Relaxed crystal structures

CdIn2Se4 (P2/m), relaxed in r2SCAN+rVV10:
{"group": "P2/m", "cell": {"a": 6.781, "b": 3.932, "c": 6.861, "beta": 107.77}, "sites": [["Cd", "1a", 0, 0, 0], ["In", "1f", 0, 0.5, 0.5], ["In", "1g", 0.5, 0, 0.5], ["Se", "2m", 0.7614, 0, 0.262], ["Se", "2n", 0.2583, 0.5, 0.2546]]}

CdIn2Te4 (I4/m), relaxed in r2SCAN+rVV10:
{"group": "I4/m", "cell": {"a": 8.187, "c": 7.273}, "sites": [["Cd", "2a", 0, 0, 0], ["In", "4d", 0, 0.5, 0.25], ["Te", "8h", 0.1841, 0.311, 0]]}

ZnIn2Te4 (P-42m), relaxed in r2SCAN+rVV10:
{"group": "P-42m", "cell": {"a": 6.186, "c": 6.122}, "sites": [["Zn", "1a", 0, 0, 0], ["In", "2f", 0.5, 0, 0.5], ["Te", "4n", 0.2647, 0.2647, 0.214]]}
